Relaxed structures from a DFT study of Mg on Mo's site in free-standing monolayer 2H-MoS2

They can include metastable forms and reference structures, such as a clean host or a free molecule. Learned potentials proposed many of the starting structures, and made any amorphous part.

A slab (MgMo80S162, charge +1, net moment 1 μB), relaxed in r2SCAN+rVV10:
243
Lattice="28.5506 0 0 -14.2753 24.7256 0 0 0 19" pbc="T T F"
S 6.361 1.839 7.941
S 9.527 1.836 7.942
S 12.693 1.835 7.942
S 15.859 1.835 7.942
S 19.026 1.835 7.942
S 22.2 1.839 7.944
S -0.004 1.961 7.929
S -1.6 4.646 7.94
S 1.606 4.636 7.943
S 4.773 4.589 7.941
S 7.942 4.585 7.942
S 11.109 4.582 7.942
S 14.276 4.582 7.942
S 17.444 4.582 7.942
S 20.614 4.582 7.943
S 23.785 4.581 7.941
S -3.182 7.349 7.942
S 6.354 7.333 7.942
S 9.523 7.33 7.942
S 12.692 7.328 7.942
S 15.861 7.327 7.942
S 19.03 7.328 7.942
S 22.201 7.33 7.943
S 0.002 7.359 7.938
S 3.184 7.351 7.94
S -4.764 10.082 7.941
S -1.588 10.087 7.942
S 1.589 10.088 7.941
S 4.764 10.083 7.941
S 7.936 10.075 7.942
S 11.106 10.073 7.942
S 14.276 10.072 7.942
S 17.446 10.073 7.942
S 20.617 10.074 7.942
S -6.345 12.82 7.942
S -3.173 12.824 7.942
S -0.001 12.826 7.942
S 3.173 12.824 7.942
S 6.345 12.819 7.941
S 9.518 12.817 7.942
S 12.69 12.816 7.942
S 15.861 12.816 7.942
S 19.032 12.818 7.942
S -7.926 15.559 7.941
S -4.756 15.565 7.942
S -1.586 15.568 7.942
S 1.584 15.568 7.942
S 4.753 15.564 7.941
S 7.924 15.556 7.941
S 11.102 15.559 7.942
S 14.275 15.561 7.943
S 17.447 15.561 7.942
S -9.501 18.295 7.942
S -6.333 18.307 7.94
S -3.168 18.312 7.942
S -0.002 18.313 7.942
S 3.165 18.311 7.942
S 6.33 18.303 7.941
S 9.497 18.289 7.941
S 12.693 18.307 7.943
S 15.859 18.309 7.94
S -11.05 21.016 7.939
S -7.9 21.048 7.939
S 7.893 21.041 7.94
S 11.04 21.006 7.939
S -4.745 21.058 7.941
S -1.583 21.061 7.942
S 1.58 21.06 7.941
S 4.74 21.056 7.941
S -12.578 23.739 7.929
S 12.541 23.724 7.928
S -9.457 23.798 7.943
S -6.317 23.807 7.94
S -3.161 23.81 7.941
S -0.001 23.811 7.941
S 3.159 23.81 7.941
S 6.312 23.806 7.942
S 9.437 23.784 7.94
S 3.178 1.834 7.95
S 25.396 1.811 7.963
S 14.266 21.091 7.964
Mo 6.383 0.003 9.498
Mo 9.534 0.002 9.499
Mo 12.693 0.003 9.499
Mo 15.856 0.002 9.499
Mo 19.015 0.002 9.499
Mo 22.166 0.001 9.501
Mo 23.794 2.75 9.5
Mo -1.563 2.837 9.499
Mo 1.604 2.816 9.498
Mo 4.77 2.755 9.498
Mo 7.943 2.754 9.498
Mo 11.11 2.751 9.499
Mo 14.276 2.751 9.499
Mo 17.443 2.751 9.499
Mo 20.612 2.75 9.499
Mo 0.002 5.539 9.498
Mo 3.194 5.526 9.498
Mo 6.356 5.502 9.498
Mo 9.525 5.499 9.499
Mo 12.693 5.498 9.499
Mo 15.861 5.497 9.499
Mo 19.029 5.498 9.499
Mo 22.202 5.497 9.499
Mo 25.359 5.52 9.499
Mo 7.938 8.246 9.499
Mo 11.107 8.243 9.499
Mo 14.277 8.243 9.499
Mo 17.446 8.243 9.499
Mo 20.615 8.243 9.499
Mo -4.767 8.255 9.499
Mo -1.588 8.261 9.498
Mo 1.592 8.261 9.498
Mo 4.768 8.256 9.499
Mo -6.348 10.992 9.499
Mo -3.176 10.996 9.499
Mo 0 10.998 9.499
Mo 3.176 10.997 9.499
Mo 6.349 10.991 9.499
Mo 9.521 10.988 9.499
Mo 12.691 10.987 9.499
Mo 15.861 10.987 9.499
Mo 19.031 10.988 9.499
Mo -7.93 13.732 9.499
Mo -4.759 13.736 9.499
Mo -1.587 13.739 9.499
Mo 1.586 13.738 9.499
Mo 4.758 13.735 9.499
Mo 7.93 13.73 9.499
Mo 11.104 13.731 9.499
Mo 14.276 13.731 9.499
Mo 17.446 13.732 9.499
Mo -6.341 16.478 9.499
Mo -3.171 16.482 9.499
Mo -0.001 16.483 9.499
Mo 3.168 16.481 9.499
Mo 6.338 16.474 9.499
Mo 9.509 16.466 9.498
Mo 12.687 16.476 9.498
Mo 15.862 16.479 9.499
Mo 19.039 16.469 9.499
Mo -7.915 19.219 9.499
Mo -4.751 19.227 9.499
Mo -1.585 19.23 9.499
Mo 1.582 19.229 9.499
Mo 4.748 19.225 9.499
Mo 7.911 19.213 9.499
Mo 11.083 19.196 9.499
Mo 14.278 19.232 9.499
Mo 17.46 19.201 9.499
Mo 12.588 21.926 9.501
Mo -12.597 21.952 9.498
Mo -9.477 21.957 9.498
Mo -6.325 21.973 9.499
Mo -3.164 21.978 9.499
Mo -0.001 21.979 9.499
Mo 3.161 21.977 9.499
Mo 6.319 21.97 9.499
Mo 9.469 21.951 9.5
Mo -11.033 24.708 9.499
Mo 11.008 24.668 9.499
Mg 14.27 24.721 9.498
S 3.179 1.835 11.046
S 25.397 1.811 11.036
S 14.268 21.09 11.035
S 6.36 1.839 11.055
S 9.527 1.836 11.055
S 12.693 1.835 11.055
S 15.859 1.835 11.055
S 19.025 1.836 11.056
S 22.2 1.84 11.056
S -0.003 1.961 11.068
S -1.599 4.646 11.057
S 1.606 4.636 11.053
S 4.773 4.589 11.055
S 7.941 4.585 11.055
S 11.109 4.582 11.055
S 14.276 4.582 11.056
S 17.444 4.582 11.055
S 20.613 4.583 11.054
S 23.785 4.581 11.058
S -3.182 7.35 11.055
S 6.354 7.333 11.055
S 9.523 7.33 11.055
S 12.692 7.328 11.056
S 15.861 7.327 11.056
S 19.03 7.328 11.056
S 22.201 7.33 11.054
S 0.002 7.359 11.058
S 3.184 7.351 11.057
S -4.764 10.082 11.056
S -1.588 10.087 11.055
S 1.589 10.088 11.056
S 4.764 10.083 11.056
S 7.936 10.075 11.055
S 11.106 10.073 11.056
S 14.276 10.072 11.056
S 17.446 10.073 11.056
S 20.617 10.074 11.055
S -6.345 12.82 11.056
S -3.173 12.824 11.056
S -0.001 12.826 11.056
S 3.173 12.824 11.056
S 6.345 12.819 11.056
S 9.518 12.817 11.055
S 12.69 12.816 11.055
S 15.861 12.816 11.056
S 19.032 12.818 11.055
S -7.926 15.559 11.056
S -4.756 15.565 11.056
S -1.586 15.568 11.056
S 1.584 15.568 11.056
S 4.753 15.564 11.056
S 7.924 15.556 11.056
S 11.102 15.559 11.055
S 14.275 15.561 11.054
S 17.447 15.561 11.056
S -9.501 18.295 11.055
S -6.333 18.307 11.057
S -3.168 18.312 11.056
S -0.002 18.313 11.056
S 3.165 18.311 11.056
S 6.329 18.302 11.057
S 9.497 18.288 11.057
S 12.693 18.306 11.055
S 15.859 18.308 11.057
S -11.05 21.017 11.058
S -7.901 21.048 11.058
S 7.893 21.041 11.059
S 11.04 21.005 11.061
S -4.745 21.058 11.056
S -1.583 21.061 11.056
S 1.58 21.06 11.056
S 4.74 21.056 11.057
S -12.577 23.74 11.068
S 12.543 23.724 11.072
S -9.457 23.798 11.053
S -6.317 23.807 11.057
S -3.161 23.81 11.056
S -0.001 23.811 11.056
S 3.159 23.81 11.056
S 6.311 23.806 11.057
S 9.438 23.785 11.061

A slab (MgMo35S72, net moment 2 μB), relaxed in rev-vdW-DF2:
108
Lattice="19.0201 0 0 -9.5101 16.4719 0 0 0 19" pbc="T T F"
S 3.156 1.822 7.946
S 6.343 1.834 7.931
S 9.511 1.833 7.932
S 12.678 1.834 7.933
S 15.866 1.82 7.948
S 0 1.969 7.919
S -1.599 4.634 7.93
S 1.599 4.634 7.928
S 4.76 4.577 7.931
S 7.927 4.576 7.932
S 11.094 4.576 7.933
S 14.261 4.575 7.933
S -3.174 7.335 7.93
S 0 7.346 7.927
S 3.173 7.336 7.928
S 6.342 7.32 7.932
S 9.51 7.319 7.933
S 12.678 7.319 7.933
S -4.745 10.056 7.93
S -1.582 10.068 7.93
S 1.581 10.069 7.929
S 4.744 10.056 7.929
S 7.926 10.062 7.932
S 11.093 10.061 7.932
S -6.298 12.771 7.93
S -3.149 12.799 7.928
S 0 12.807 7.93
S 3.148 12.799 7.928
S 6.296 12.77 7.93
S 9.51 12.827 7.947
S -7.806 15.488 7.918
S -4.699 15.54 7.93
S 4.697 15.539 7.931
S 7.804 15.486 7.92
S -1.571 15.553 7.929
S 1.57 15.553 7.93
Mg -0.001 -0.001 9.498
Mo 6.368 0 9.501
Mo 9.51 0.001 9.502
Mo 12.651 0 9.502
Mo 4.756 2.746 9.5
Mo 7.927 2.747 9.501
Mo 11.094 2.747 9.502
Mo 14.266 2.745 9.502
Mo -1.582 2.824 9.501
Mo 1.585 2.824 9.499
Mo -3.185 5.515 9.501
Mo 0 5.531 9.5
Mo 3.184 5.516 9.5
Mo 6.342 5.491 9.5
Mo 9.51 5.49 9.501
Mo 12.678 5.491 9.502
Mo -4.756 8.235 9.502
Mo -1.586 8.247 9.501
Mo 1.585 8.247 9.501
Mo 4.755 8.236 9.501
Mo 7.926 8.233 9.501
Mo 11.095 8.233 9.501
Mo -6.326 10.957 9.501
Mo -3.161 10.975 9.502
Mo 0 10.981 9.502
Mo 3.161 10.975 9.502
Mo 6.325 10.956 9.501
Mo 9.51 10.98 9.501
Mo -7.858 13.689 9.501
Mo -4.721 13.707 9.501
Mo -1.576 13.722 9.502
Mo 1.575 13.721 9.502
Mo 4.72 13.706 9.502
Mo 7.856 13.687 9.501
Mo -6.274 16.433 9.5
Mo 6.273 16.43 9.502
S 3.157 1.822 11.054
S 6.343 1.834 11.069
S 9.51 1.833 11.07
S 12.678 1.834 11.071
S 15.867 1.821 11.054
S 0.001 1.968 11.08
S -1.599 4.634 11.072
S 1.599 4.634 11.071
S 4.759 4.576 11.069
S 7.926 4.576 11.069
S 11.093 4.576 11.07
S 14.261 4.575 11.07
S -3.174 7.335 11.073
S 0 7.345 11.074
S 3.174 7.335 11.072
S 6.342 7.319 11.069
S 9.51 7.318 11.069
S 12.678 7.319 11.07
S -4.745 10.056 11.073
S -1.582 10.068 11.073
S 1.581 10.068 11.073
S 4.744 10.055 11.073
S 7.926 10.061 11.07
S 11.093 10.062 11.07
S -6.298 12.771 11.072
S -3.15 12.8 11.075
S -0.001 12.807 11.074
S 3.148 12.799 11.076
S 6.296 12.77 11.073
S 9.511 12.827 11.055
S -7.806 15.488 11.082
S -4.699 15.541 11.071
S 4.698 15.539 11.073
S 7.805 15.487 11.082
S -1.572 15.553 11.073
S 1.57 15.553 11.074

A slab (MgMo80S162, net moment 2 μB), relaxed in r2SCAN+rVV10:
243
Lattice="28.5506 0 0 -14.2753 24.7256 0 0 0 19" pbc="T T F"
S 6.351 1.835 7.945
S 9.524 1.833 7.946
S 12.692 1.833 7.945
S 15.859 1.833 7.945
S 19.027 1.834 7.945
S 22.2 1.834 7.946
S 0 1.978 7.933
S 4.765 4.583 7.944
S 7.936 4.581 7.946
S 11.106 4.581 7.945
S 14.275 4.581 7.945
S 17.445 4.581 7.945
S 20.615 4.581 7.946
S 23.786 4.582 7.946
S -1.602 4.651 7.943
S 1.601 4.652 7.941
S 6.349 7.331 7.946
S 9.52 7.327 7.945
S 12.69 7.327 7.945
S 15.86 7.327 7.945
S 19.031 7.327 7.945
S 22.202 7.331 7.946
S -3.183 7.356 7.944
S 0 7.368 7.941
S 3.182 7.356 7.943
S -4.763 10.085 7.944
S -1.589 10.093 7.944
S 1.589 10.093 7.944
S 4.763 10.085 7.944
S 7.934 10.075 7.945
S 11.105 10.072 7.945
S 14.275 10.072 7.945
S 17.446 10.072 7.945
S 20.617 10.075 7.945
S -6.344 12.821 7.944
S -3.172 12.827 7.944
S 0 12.83 7.944
S 3.172 12.827 7.944
S 6.344 12.821 7.944
S 9.517 12.818 7.945
S 12.69 12.817 7.945
S 15.861 12.817 7.945
S 19.033 12.818 7.945
S -7.923 15.558 7.944
S -4.753 15.565 7.944
S -1.584 15.569 7.944
S 1.584 15.569 7.944
S 4.753 15.565 7.944
S 7.923 15.558 7.944
S 11.102 15.561 7.945
S 14.275 15.562 7.946
S 17.449 15.561 7.945
S -9.497 18.292 7.944
S -6.328 18.304 7.943
S -3.165 18.311 7.944
S 0 18.313 7.944
S 3.165 18.311 7.944
S 6.328 18.304 7.943
S 9.496 18.292 7.943
S 12.688 18.308 7.945
S 15.862 18.308 7.946
S -11.049 21.014 7.943
S -7.895 21.042 7.942
S 7.894 21.042 7.942
S 11.047 21.013 7.943
S -4.74 21.055 7.944
S -1.581 21.059 7.944
S 1.581 21.059 7.944
S 4.74 21.054 7.943
S -12.563 23.737 7.932
S 12.561 23.735 7.934
S -9.448 23.787 7.942
S -6.314 23.804 7.944
S -3.16 23.808 7.944
S 0 23.809 7.944
S 3.16 23.808 7.944
S 6.314 23.803 7.944
S 9.446 23.786 7.944
S 3.157 1.822 7.962
S 25.396 1.82 7.964
S 14.275 21.081 7.963
Mg -0.001 -0.001 9.498
Mo 9.536 -0.001 9.501
Mo 12.695 0.001 9.501
Mo 15.856 0.001 9.501
Mo 19.015 0 9.501
Mo 4.761 2.749 9.5
Mo 7.937 2.749 9.501
Mo 11.107 2.75 9.501
Mo 14.275 2.75 9.501
Mo 17.444 2.75 9.501
Mo 20.614 2.749 9.501
Mo 23.791 2.748 9.502
Mo -1.581 2.841 9.501
Mo 1.584 2.841 9.499
Mo -3.19 5.53 9.501
Mo 0 5.55 9.5
Mo 3.19 5.531 9.5
Mo 6.349 5.499 9.5
Mo 9.521 5.497 9.501
Mo 12.69 5.496 9.501
Mo 15.86 5.496 9.501
Mo 19.03 5.497 9.501
Mo 22.202 5.499 9.501
Mo 7.935 8.244 9.501
Mo 11.105 8.242 9.501
Mo 14.275 8.242 9.501
Mo 17.446 8.242 9.501
Mo 20.616 8.244 9.501
Mo -4.767 8.259 9.501
Mo -1.591 8.269 9.501
Mo 1.59 8.269 9.501
Mo 4.767 8.259 9.501
Mo -6.348 10.993 9.501
Mo -3.176 11 9.501
Mo 0 11.003 9.501
Mo 3.176 11 9.501
Mo 6.348 10.993 9.501
Mo 9.519 10.988 9.501
Mo 12.69 10.987 9.501
Mo 15.861 10.987 9.501
Mo 19.032 10.988 9.501
Mo -7.929 13.731 9.501
Mo -4.757 13.737 9.501
Mo -1.586 13.741 9.501
Mo 1.586 13.741 9.501
Mo 4.757 13.737 9.501
Mo 7.929 13.731 9.501
Mo 11.103 13.732 9.501
Mo 14.275 13.732 9.501
Mo 17.448 13.732 9.501
Mo -9.507 16.467 9.501
Mo -6.336 16.475 9.501
Mo -3.168 16.482 9.501
Mo 0 16.484 9.501
Mo 3.168 16.482 9.501
Mo 6.336 16.475 9.501
Mo 9.507 16.468 9.501
Mo 12.688 16.477 9.501
Mo 15.863 16.477 9.501
Mo -11.082 19.198 9.501
Mo -7.91 19.214 9.502
Mo -4.746 19.224 9.501
Mo -1.582 19.228 9.501
Mo 1.582 19.228 9.501
Mo 4.746 19.224 9.501
Mo 7.909 19.214 9.501
Mo 11.08 19.197 9.501
Mo 14.275 19.228 9.501
Mo -12.608 21.935 9.501
Mo 12.606 21.933 9.501
Mo -9.47 21.951 9.501
Mo -6.319 21.969 9.501
Mo -3.161 21.976 9.501
Mo 0 21.977 9.501
Mo 3.161 21.976 9.501
Mo 6.319 21.968 9.502
Mo 9.469 21.95 9.502
Mo -11.025 24.677 9.5
Mo -7.891 24.723 9.501
Mo 7.891 24.723 9.502
Mo 11.024 24.674 9.502
S 3.157 1.822 11.038
S 25.397 1.821 11.038
S 14.276 21.081 11.039
S 6.351 1.835 11.056
S 9.524 1.833 11.057
S 12.692 1.833 11.057
S 15.859 1.833 11.057
S 19.027 1.834 11.057
S 22.2 1.835 11.058
S 0.001 1.977 11.066
S 4.764 4.583 11.055
S 7.935 4.581 11.056
S 11.106 4.581 11.057
S 14.275 4.581 11.057
S 17.445 4.581 11.057
S 20.615 4.581 11.056
S 23.787 4.582 11.057
S -1.601 4.651 11.059
S 1.601 4.651 11.058
S 6.349 7.331 11.057
S 9.52 7.327 11.057
S 12.69 7.327 11.057
S 15.86 7.327 11.057
S 19.031 7.327 11.057
S 22.202 7.331 11.057
S -3.182 7.356 11.059
S 0 7.367 11.061
S 3.182 7.356 11.058
S -4.763 10.085 11.058
S -1.589 10.093 11.058
S 1.589 10.093 11.058
S 4.763 10.085 11.058
S 7.934 10.075 11.057
S 11.105 10.072 11.057
S 14.275 10.072 11.057
S 17.446 10.072 11.057
S 20.617 10.075 11.057
S -6.344 12.821 11.058
S -3.172 12.827 11.058
S 0 12.83 11.059
S 3.172 12.827 11.058
S 6.344 12.821 11.058
S 9.517 12.818 11.057
S 12.69 12.817 11.057
S 15.861 12.817 11.057
S 19.033 12.818 11.057
S -7.923 15.558 11.058
S -4.753 15.565 11.058
S -1.584 15.569 11.058
S 1.584 15.569 11.058
S 4.753 15.565 11.058
S 7.923 15.558 11.058
S 11.102 15.561 11.057
S 14.275 15.562 11.056
S 17.449 15.561 11.057
S -9.497 18.292 11.059
S -6.328 18.304 11.06
S -3.165 18.311 11.059
S 0 18.313 11.058
S 3.165 18.311 11.059
S 6.328 18.304 11.06
S 9.496 18.291 11.059
S 12.688 18.308 11.057
S 15.861 18.308 11.057
S -11.049 21.014 11.059
S -7.896 21.042 11.061
S 7.894 21.041 11.062
S 11.048 21.013 11.06
S -4.74 21.055 11.058
S -1.581 21.059 11.058
S 1.581 21.059 11.058
S 4.74 21.054 11.06
S -12.564 23.737 11.068
S 12.563 23.736 11.068
S -9.448 23.787 11.058
S -6.315 23.804 11.059
S -3.16 23.808 11.058
S 0 23.809 11.058
S 3.16 23.808 11.058
S 6.314 23.804 11.059
S 9.447 23.786 11.06

A slab (MgMo35S72, charge -1, net moment 1 μB), relaxed in rev-vdW-DF2:
108
Lattice="19.0201 0 0 -9.5101 16.4719 0 0 0 19" pbc="T T F"
S 6.337 1.828 7.941
S 9.507 1.828 7.937
S 12.68 1.829 7.93
S 15.88 1.819 7.949
S 0.003 1.993 7.916
S -1.595 4.646 7.924
S 1.599 4.644 7.929
S 4.755 4.57 7.94
S 7.923 4.572 7.939
S 11.093 4.573 7.934
S 14.265 4.573 7.931
S -3.174 7.342 7.928
S 3.175 7.339 7.932
S 6.34 7.317 7.937
S 9.509 7.316 7.936
S 12.679 7.32 7.934
S 0.001 7.355 7.928
S -4.746 10.062 7.932
S -1.583 10.074 7.932
S 1.581 10.072 7.931
S 4.746 10.058 7.93
S 7.925 10.059 7.936
S 11.097 10.06 7.937
S -6.309 12.778 7.942
S -3.152 12.8 7.934
S -0.002 12.807 7.933
S 3.15 12.798 7.928
S 6.311 12.776 7.935
S 9.513 12.812 7.942
S -7.81 15.499 7.931
S -4.698 15.534 7.936
S -1.574 15.55 7.936
S 1.569 15.549 7.931
S 4.698 15.533 7.924
S 7.817 15.499 7.923
S 3.143 1.818 7.96
Mg 0 0.016 9.5
Mo 4.752 2.739 9.509
Mo 7.924 2.743 9.507
Mo 11.096 2.743 9.5
Mo 14.268 2.739 9.495
Mo -1.583 2.843 9.497
Mo 1.583 2.844 9.503
Mo -3.181 5.522 9.497
Mo 0 5.543 9.5
Mo 3.181 5.522 9.505
Mo 6.339 5.489 9.506
Mo 9.51 5.487 9.503
Mo 12.681 5.489 9.498
Mo -4.755 8.239 9.502
Mo 4.755 8.239 9.504
Mo 7.925 8.231 9.504
Mo 11.095 8.23 9.503
Mo -1.586 8.253 9.502
Mo 1.586 8.253 9.503
Mo -6.324 10.958 9.506
Mo -3.162 10.976 9.506
Mo 0 10.983 9.504
Mo 3.162 10.977 9.503
Mo 6.324 10.958 9.503
Mo 9.51 10.976 9.504
Mo -7.889 13.684 9.507
Mo -4.72 13.706 9.51
Mo -1.576 13.719 9.508
Mo 1.576 13.719 9.503
Mo 4.72 13.706 9.499
Mo 7.889 13.684 9.501
Mo -6.277 16.41 9.509
Mo 6.278 16.411 9.496
Mo -3.143 16.466 9.51
Mo 0 16.468 9.505
Mo 3.143 16.467 9.498
S 15.878 1.819 11.043
S 3.139 1.82 11.053
S 6.339 1.83 11.076
S 9.513 1.829 11.071
S 12.684 1.829 11.066
S -0.004 1.993 11.084
S -1.598 4.644 11.072
S 1.594 4.645 11.077
S 4.754 4.573 11.073
S 7.926 4.574 11.072
S 11.098 4.572 11.067
S 14.266 4.57 11.063
S -3.174 7.338 11.072
S 3.173 7.341 11.076
S 6.34 7.319 11.072
S 9.511 7.316 11.071
S 12.68 7.316 11.069
S -0.001 7.353 11.075
S -4.745 10.057 11.078
S -1.581 10.07 11.076
S 1.583 10.072 11.075
S 4.746 10.061 11.076
S 7.923 10.06 11.071
S 11.095 10.058 11.072
S -6.311 12.776 11.074
S -3.15 12.797 11.082
S 0.002 12.807 11.077
S 3.153 12.8 11.075
S 6.309 12.779 11.067
S 9.507 12.813 11.067
S -7.816 15.501 11.083
S -4.698 15.534 11.084
S -1.569 15.55 11.079
S 4.7 15.536 11.072
S 7.813 15.502 11.073
S 1.575 15.55 11.073

A slab (MgMo80S162, charge -1, net moment 1 μB), relaxed in r2SCAN+rVV10:
243
Lattice="28.5506 0 0 -14.2753 24.7256 0 0 0 19" pbc="T T F"
S 6.347 1.829 7.947
S 9.52 1.83 7.946
S 12.69 1.831 7.943
S 15.859 1.831 7.94
S 19.029 1.831 7.94
S 22.204 1.83 7.94
S 0.001 1.983 7.927
S 4.76 4.58 7.947
S 7.931 4.579 7.947
S 11.103 4.579 7.944
S 14.274 4.579 7.942
S 17.446 4.579 7.94
S 20.619 4.579 7.941
S 23.792 4.581 7.943
S -1.597 4.653 7.938
S 1.598 4.653 7.94
S 6.346 7.33 7.945
S 9.517 7.326 7.945
S 12.689 7.325 7.943
S 15.861 7.326 7.941
S 19.033 7.327 7.94
S 22.205 7.331 7.941
S -3.179 7.358 7.94
S 0.001 7.372 7.939
S 3.18 7.357 7.943
S -4.761 10.087 7.94
S -1.588 10.096 7.94
S 1.588 10.096 7.941
S 4.762 10.086 7.942
S 7.931 10.074 7.943
S 11.103 10.072 7.943
S 14.275 10.072 7.942
S 17.447 10.073 7.941
S 20.619 10.075 7.941
S -6.343 12.823 7.94
S -3.172 12.829 7.94
S 0 12.832 7.94
S 3.172 12.828 7.94
S 6.343 12.822 7.941
S 9.516 12.818 7.942
S 12.689 12.819 7.942
S 15.862 12.819 7.942
S 19.035 12.819 7.941
S -7.922 15.561 7.941
S -4.752 15.566 7.94
S -1.584 15.57 7.94
S 1.584 15.57 7.939
S 4.752 15.565 7.939
S 7.922 15.559 7.939
S 11.1 15.563 7.941
S 14.276 15.565 7.942
S 17.451 15.564 7.943
S -9.496 18.296 7.941
S -6.328 18.304 7.942
S -3.165 18.311 7.94
S -0.001 18.313 7.939
S 3.163 18.31 7.938
S 6.328 18.303 7.937
S 9.497 18.296 7.938
S 12.687 18.31 7.943
S 15.865 18.31 7.944
S -11.057 21.023 7.945
S -7.896 21.041 7.941
S 7.897 21.041 7.935
S 11.058 21.023 7.941
S -4.741 21.053 7.942
S -1.582 21.058 7.94
S 1.58 21.058 7.938
S 4.74 21.053 7.937
S -12.574 23.751 7.936
S -9.449 23.783 7.94
S -6.316 23.8 7.944
S -3.161 23.806 7.942
S -0.001 23.807 7.94
S 3.16 23.806 7.938
S 6.315 23.8 7.937
S 9.45 23.783 7.935
S 12.575 23.75 7.933
S 3.148 1.822 7.968
S 25.403 1.822 7.964
S 14.276 21.073 7.956
Mg 0 0.014 9.5
Mo 12.694 -0.002 9.498
Mo 15.856 -0.002 9.496
Mo 4.759 2.745 9.502
Mo 7.934 2.746 9.501
Mo 11.106 2.747 9.5
Mo 14.275 2.747 9.497
Mo 17.445 2.747 9.495
Mo 20.617 2.746 9.495
Mo 23.792 2.745 9.496
Mo -1.586 2.848 9.499
Mo 1.586 2.848 9.501
Mo -3.185 5.534 9.498
Mo 3.185 5.534 9.501
Mo 6.346 5.498 9.501
Mo 9.518 5.495 9.5
Mo 12.69 5.494 9.499
Mo 15.861 5.494 9.496
Mo 19.032 5.495 9.495
Mo 22.205 5.498 9.496
Mo 0 5.555 9.499
Mo 7.932 8.244 9.5
Mo 11.104 8.242 9.499
Mo 14.275 8.241 9.497
Mo 17.447 8.242 9.496
Mo 20.618 8.244 9.496
Mo -4.765 8.26 9.497
Mo -1.59 8.274 9.498
Mo 1.59 8.274 9.499
Mo 4.765 8.26 9.5
Mo -6.346 10.995 9.497
Mo -3.175 11.003 9.497
Mo 0 11.007 9.498
Mo 3.175 11.004 9.499
Mo 6.346 10.995 9.499
Mo 9.517 10.989 9.498
Mo 12.689 10.988 9.498
Mo 15.861 10.988 9.497
Mo 19.033 10.989 9.496
Mo -7.927 13.733 9.497
Mo -4.756 13.739 9.497
Mo -1.586 13.743 9.497
Mo 1.586 13.743 9.497
Mo 4.756 13.739 9.497
Mo 7.928 13.733 9.497
Mo 11.102 13.733 9.497
Mo 14.275 13.733 9.497
Mo 17.449 13.733 9.497
Mo -9.506 16.471 9.499
Mo -6.335 16.476 9.498
Mo -3.167 16.482 9.498
Mo 0 16.484 9.497
Mo 3.167 16.482 9.496
Mo 6.335 16.476 9.496
Mo 9.506 16.471 9.496
Mo 12.687 16.478 9.497
Mo 15.864 16.478 9.498
Mo -11.078 19.202 9.5
Mo -7.908 19.214 9.5
Mo -4.745 19.223 9.499
Mo -1.582 19.227 9.497
Mo 1.582 19.227 9.496
Mo 4.745 19.223 9.495
Mo 7.908 19.214 9.495
Mo 11.078 19.202 9.496
Mo 14.275 19.227 9.498
Mo -12.631 21.933 9.5
Mo 12.631 21.933 9.498
Mo -9.469 21.951 9.501
Mo -6.319 21.965 9.501
Mo -3.161 21.973 9.499
Mo 0 21.975 9.497
Mo 3.161 21.973 9.495
Mo 6.319 21.965 9.494
Mo 9.469 21.951 9.496
Mo -11.026 24.667 9.502
Mo -7.891 24.717 9.502
Mo -4.74 24.721 9.501
Mo 4.74 24.721 9.495
Mo 7.891 24.717 9.495
Mo 11.026 24.667 9.497
S 3.148 1.822 11.035
S 19.03 1.83 11.05
S 25.401 1.821 11.031
S 20.619 4.579 11.05
S 14.274 21.072 11.042
S 6.347 1.83 11.057
S 9.522 1.83 11.056
S 12.692 1.831 11.054
S 15.861 1.831 11.052
S 22.203 1.829 11.05
S -0.001 1.984 11.073
S 4.759 4.581 11.055
S 7.932 4.579 11.056
S 11.105 4.579 11.055
S 14.276 4.579 11.053
S 17.447 4.578 11.051
S 23.79 4.58 11.05
S -1.598 4.653 11.059
S 1.597 4.653 11.06
S 6.346 7.331 11.056
S 9.518 7.327 11.055
S 12.69 7.326 11.054
S 15.862 7.325 11.052
S 19.033 7.326 11.051
S 22.204 7.33 11.051
S -3.181 7.358 11.055
S -0.001 7.372 11.059
S 3.18 7.358 11.058
S -4.762 10.087 11.054
S -1.588 10.097 11.056
S 1.588 10.097 11.057
S 4.762 10.088 11.056
S 7.932 10.076 11.055
S 11.104 10.073 11.054
S 14.276 10.072 11.053
S 17.448 10.072 11.052
S 20.619 10.074 11.052
S -6.343 12.822 11.054
S -3.172 12.829 11.055
S 0 12.833 11.055
S 3.172 12.83 11.055
S 6.343 12.823 11.054
S 9.516 12.819 11.053
S 12.689 12.819 11.053
S 15.862 12.819 11.053
S 19.035 12.818 11.053
S -7.922 15.56 11.055
S -4.752 15.565 11.055
S -1.584 15.57 11.055
S 1.584 15.571 11.054
S 4.752 15.566 11.053
S 7.922 15.561 11.053
S 11.1 15.564 11.052
S 14.275 15.565 11.052
S 17.451 15.563 11.053
S -9.496 18.295 11.057
S -6.328 18.303 11.057
S -3.163 18.31 11.056
S 0.001 18.313 11.054
S 3.164 18.311 11.053
S 6.328 18.304 11.053
S 9.496 18.296 11.054
S 12.685 18.309 11.052
S 15.864 18.309 11.053
S -11.058 21.022 11.056
S -7.896 21.04 11.06
S 7.896 21.041 11.055
S 11.056 21.022 11.052
S -4.739 21.052 11.057
S -1.579 21.058 11.055
S 1.581 21.058 11.053
S 4.74 21.053 11.052
S -12.575 23.75 11.066
S -9.449 23.782 11.063
S -6.315 23.8 11.059
S -3.159 23.805 11.057
S 0.001 23.807 11.054
S 3.161 23.805 11.052
S 6.315 23.8 11.052
S 9.449 23.783 11.057
S 12.574 23.75 11.063
